Relaxed surfaces of MgHfGd2O6 (P21/m)

Miller indices refer to the conventional cell with roughly a = 5.7 Å, b = 7.9 Å, c = 5.5 Å, beta = 90.3°. A slab's termination, or an adsorbate's site, needn't be the most stable one. Unless it was free, the lattice is the bulk crystal's, which may come from another functional.

A (121) slab (16 Gd, 8 Hf, 8 Mg and 48 O atoms), relaxed in r2SCAN:
80
Lattice="7.8631 0 0 -0.4379 11.2381 0 0 0 27.2533" pbc="T T F"
O 1.088 3.946 7.829
O 0.233 0.776 8.396
O 4.2 10.291 8.471
O 7.582 6.631 8.58
Gd 1.647 5.744 8.801
O 1.89 8.603 8.8
O 3.872 6.486 8.979
Hf 0.383 2.667 9.113
Gd 1.746 11.022 9.247
O 6.152 3.305 9.337
Hf 3.84 8.56 9.28
Gd 5.896 5.61 9.356
O 2.355 2.04 9.626
Mg 0.079 8.283 9.612
Gd 6.09 10.984 9.638
Mg 4.222 2.62 9.67
O 5.845 8.435 10.003
O 0.177 10.134 10.421
O 0.85 4.387 10.534
O 4.926 1.048 10.595
O 3.316 9.467 11.031
O -0.02 1.692 11.087
O 3.973 3.732 11.285
O 0.582 7.327 11.287
O 6.142 5.513 11.561
Gd 6.093 2.88 11.89
Gd 2.013 2.776 11.986
Hf 0.289 5.526 12.199
O 5.903 10.488 12.236
Hf 3.934 11.113 12.167
Mg -0.019 11.155 12.227
O 2.414 0.526 12.285
Gd 6.29 8.254 12.3
Mg 4.238 5.412 12.426
Gd 2.316 8.118 12.614
O 2.222 5.593 12.882
O 4.415 7.352 13.039
O -0.077 3.749 13.161
O 4.991 1.48 13.413
O 0.571 9.423 13.383
O 7.458 6.694 13.837
O 3.577 9.99 13.868
O 4.663 4.426 14.09
O 0.171 0.823 14.21
O 2.365 2.58 14.368
Gd 2.27 0.057 14.637
Mg 0.349 2.763 14.824
O 2.172 7.649 14.964
Mg 4.168 8.258 15.025
O 6.109 8.925 15.013
Gd 5.722 11.158 14.951
Hf 4.297 2.649 15.052
Hf 0.215 8.3 15.084
Gd 2.574 5.4 15.265
Gd 6.356 5.295 15.361
O 6.308 2.662 15.689
O 4.005 0.847 15.963
O 0.614 4.443 15.965
O 4.607 6.483 16.165
O 0.833 9.946 16.219
O 3.736 3.787 16.718
O 7.524 7.126 16.655
O 3.974 9.277 16.832
O 6.168 10.978 17.246
Mg 0.366 5.554 17.58
O 2.233 6.136 17.625
Gd 5.923 8.427 17.615
Mg 4.072 11.128 17.638
Gd 6.557 2.564 17.894
O 6.298 4.868 17.913
Gd 2.407 8.391 18.011
Hf 0.31 10.852 17.97
Hf 4.204 5.506 18.138
O 0.718 1.688 18.269
Gd 2.944 2.427 18.453
O 2.261 10.809 18.452
O 4.872 1.542 18.671
O -0.049 9.12 18.78
O 4.356 7.396 18.858
O 3.5 4.226 19.423

A (101) slab (12 Gd, 6 Hf, 6 Mg and 36 O atoms), relaxed in r2SCAN:
60
Lattice="7.8631 0 0 0 7.9065 0 0 0 27.304" pbc="T T F"
O 0.434 4.56 7.705
O 0.434 7.3 7.705
Gd 6.458 5.93 8.055
Gd 2.125 5.93 8.168
O 4.309 5.93 8.523
O 6.108 0.242 9.323
O 6.108 3.712 9.323
O 0.894 1.977 9.475
Hf 0.229 0.119 9.576
Hf 0.229 3.834 9.576
Mg 4.211 0 9.807
Mg 4.211 3.953 9.807
O 2.251 4.474 9.989
O 7.648 5.93 10.007
O 2.251 7.385 9.989
O 3.934 1.977 10.379
Gd 6.035 1.977 11.264
O 7.787 0.457 11.633
Gd 2.01 1.977 11.556
O 7.787 3.496 11.633
O 4.67 4.509 11.701
O 4.67 7.351 11.701
Gd 2.508 5.93 11.8
Gd 6.556 5.93 11.995
O 0.695 5.93 13.017
O 2.413 0.486 13.221
O 2.413 3.467 13.221
O 5.034 1.977 13.325
Mg 0.438 0 13.652
Hf 4.37 0 13.652
Mg 0.438 3.953 13.652
Hf 4.37 3.953 13.652
O 3.705 5.93 13.98
O 6.326 4.439 14.083
O 6.326 7.42 14.083
O 0.181 1.977 14.287
Gd 2.183 1.977 15.309
Gd 6.231 1.977 15.504
O 4.069 0.556 15.603
O 4.069 3.397 15.603
O 0.952 4.411 15.671
Gd 6.729 5.93 15.748
O 0.952 7.449 15.671
Gd 2.704 5.93 16.04
O 4.805 5.93 16.925
O 6.488 0.521 17.316
O 1.091 1.977 17.297
O 6.488 3.432 17.316
Mg 4.528 0 17.497
Mg 4.528 3.953 17.497
Hf 0.647 4.073 17.728
Hf 0.647 7.787 17.728
O 7.845 5.93 17.829
O 2.631 4.195 17.981
O 2.631 7.665 17.981
O 4.43 1.977 18.781
Gd 6.614 1.977 19.136
Gd 2.281 1.977 19.249
O 0.443 0.606 19.599
O 0.443 3.347 19.599

A (12-1) slab (16 Gd, 8 Hf, 8 Mg and 48 O atoms), relaxed in r2SCAN:
80
Lattice="7.9984 0 0 0.4305 11.1425 0 0 0 26.0946" pbc="T T F"
O 0.827 1.218 7.808
O 4.258 4.689 7.916
O 0.356 6.426 8.026
O 4.165 10.226 8.012
O 6.167 8.099 8.364
Gd 6.14 5.76 8.641
Gd 2.317 5.756 8.828
O 5.862 2.203 8.894
Mg 8.094 2.643 8.868
Hf 3.985 2.958 8.902
Hf 8.064 8.202 8.933
Gd 2.282 10.987 8.883
O 2.002 3.55 9.144
Mg 4.272 8.514 9.061
Gd 5.819 11.059 9.084
O 2.149 8.286 9.275
O 7.981 10.196 9.669
O 3.437 1.18 9.877
O 4.432 6.631 9.919
O 7.267 4.435 9.989
O 4.935 9.592 10.614
O 0.27 1.804 10.709
O 4.26 3.789 10.708
O 7.718 7.408 10.683
O 2.025 5.656 11.073
Gd 6.304 2.97 11.431
Gd 2.036 3.013 11.486
Hf 8.232 11.139 11.528
Mg 3.736 0.038 11.649
O 5.84 0.677 11.637
O 2.164 10.493 11.632
Mg 7.969 5.615 11.681
Hf 4.009 5.651 11.685
Gd 1.74 8.212 11.839
Gd 5.958 8.227 11.986
O 5.948 5.681 12.316
O 0.31 3.879 12.729
O 3.747 7.471 12.651
O 7.684 9.493 12.662
O 3.118 1.609 12.827
O 0.666 6.844 13.268
O 8.034 0.982 13.444
O 3.474 4.574 13.366
O 4.528 10.103 13.433
O 5.833 2.773 13.78
Gd 5.823 0.226 14.108
Gd 2.043 0.242 14.255
Mg 3.813 2.838 14.415
Hf 7.772 2.802 14.41
Mg 8.046 8.416 14.446
O 5.942 7.777 14.458
O 2.05 9.103 14.465
Gd 1.747 5.441 14.608
Hf 3.98 8.457 14.567
Gd 5.477 5.484 14.663
O 1.758 2.797 15.022
O 4.064 1.045 15.412
O 7.521 4.665 15.388
O 3.513 6.65 15.386
O 7.277 10.004 15.481
O 4.514 4.019 16.107
O 7.35 1.823 16.177
O 0.346 7.273 16.218
O 4.231 9.4 16.426
O 1.634 0.168 16.821
O 1.781 4.903 16.951
Gd 6.393 8.537 17.01
Mg 7.94 11.082 17.034
Hf 3.718 0.251 17.162
Hf 7.796 5.495 17.193
Mg 3.687 5.811 17.227
O 5.919 6.25 17.202
Gd 1.931 8.609 17.211
Gd 1.467 2.698 17.266
Gd 5.642 2.693 17.454
O 5.614 0.354 17.731
O 3.427 2.027 18.07
O 8.047 9.37 18.083
O 7.523 3.765 18.179
O 2.956 7.236 18.288

A (121) slab (24 Gd, 12 Hf, 12 Mg and 72 O atoms), relaxed in r2SCAN with the first 42 atoms held:
120
Lattice="7.8631 0 0 -0.4379 11.2381 0 0 0 32.872" pbc="T T F"
O 5.005 1.475 13.431
O 7.447 6.699 13.822
O 3.585 10.06 13.945
O 4.716 4.401 13.984
O 0.174 0.781 14.118
O 2.411 2.622 14.366
Gd 2.242 0.131 14.761
Gd 5.731 11.189 14.94
Mg 0.438 2.668 15.031
Hf 4.369 2.668 15.031
O 2.177 7.623 14.979
Hf 0.219 8.287 15.031
Mg 4.151 8.287 15.031
Gd 2.57 5.385 15.123
O 6.124 8.952 15.084
Gd 6.497 5.205 15.301
O 6.328 2.714 15.696
O 0.701 4.555 15.945
O 4.023 0.935 16.079
O 4.716 6.515 16.118
O 0.854 9.876 16.24
O 3.734 3.861 16.632
O 1.003 1.564 16.793
O -0.127 7.222 16.754
O 3.887 9.182 16.927
O 6.124 11.023 17.176
Gd 5.954 8.532 17.571
Gd 2.018 8.352 17.749
O 6.328 4.785 17.788
Mg 0.438 5.45 17.841
Hf 4.369 5.45 17.841
Hf 0.219 11.069 17.841
Mg 4.151 11.069 17.841
Gd 6.721 2.547 17.932
O 2.411 6.114 17.893
Gd 2.784 2.367 18.111
O 2.177 11.115 18.506
O 4.852 1.717 18.754
O 1.003 3.677 18.928
O -0.127 9.335 18.888
O 5.005 7.038 19.05
O 0.022 1.023 19.441
O 1.094 3.948 7.851
O 0.226 0.773 8.409
O 4.183 10.316 8.49
O 7.586 6.627 8.576
Gd 1.652 5.743 8.82
O 1.893 8.603 8.797
O 3.877 6.494 8.984
Hf 0.384 2.66 9.13
Gd 1.738 11.026 9.236
O 6.154 3.294 9.332
Gd 5.897 5.587 9.318
Hf 3.839 8.571 9.278
O 2.357 2.026 9.634
Mg 0.08 8.287 9.597
Mg 4.224 2.607 9.686
Gd 6.085 10.992 9.672
O 5.851 8.455 9.982
O 0.183 10.132 10.431
O 0.842 4.372 10.549
O 4.934 1.058 10.64
O 3.322 9.467 11.043
O -0.018 1.707 11.104
O 3.974 3.737 11.273
O 0.596 7.318 11.27
O 6.15 5.543 11.525
Gd 6.096 2.884 11.929
Gd 2.012 2.765 12.025
Hf 0.278 5.512 12.178
O 5.892 10.469 12.229
Hf 3.913 11.114 12.2
Mg -0.006 11.152 12.247
O 2.421 0.535 12.318
Gd 6.286 8.257 12.254
Mg 4.257 5.432 12.371
Gd 2.31 8.126 12.583
O 2.234 5.611 12.842
O 4.408 7.378 13.029
O -0.082 3.792 13.248
O 0.576 9.4 13.361
O 4.013 4.336 19.512
O 4.67 9.945 19.625
O 0.18 6.359 19.843
O 2.355 8.125 20.031
Gd 2.279 5.611 20.288
Mg 0.332 8.304 20.501
O 2.606 1.963 20.555
Mg 4.594 2.585 20.625
O 6.559 3.267 20.644
Gd 6.166 5.48 20.618
Hf 0.675 2.623 20.672
Hf 4.311 8.224 20.694
Gd 2.577 10.972 20.847
Gd 6.356 10.853 20.943
O 6.302 8.194 21.347
O 3.994 6.418 21.603
O 0.614 9.999 21.598
O 5.044 0.791 21.769
O 1.267 4.27 21.829
O 0.093 1.44 22.232
O 3.746 9.363 22.323
O 4.405 3.604 22.441
O 6.6 5.279 22.891
O 2.67 0.472 23.239
Gd 6.367 2.743 23.199
Mg 0.365 11.129 23.185
Mg 4.509 5.449 23.275
O 6.298 10.442 23.54
Gd 2.851 2.71 23.638
Hf 0.749 5.164 23.593
Gd 6.555 8.15 23.554
Hf 4.204 11.076 23.742
O 0.712 7.242 23.886
O 2.696 5.135 24.076
Gd 2.938 7.992 24.052
O 4.868 7.109 24.296
O 0.407 3.419 24.381
O 4.801 1.724 24.465
O 3.496 9.786 25.021
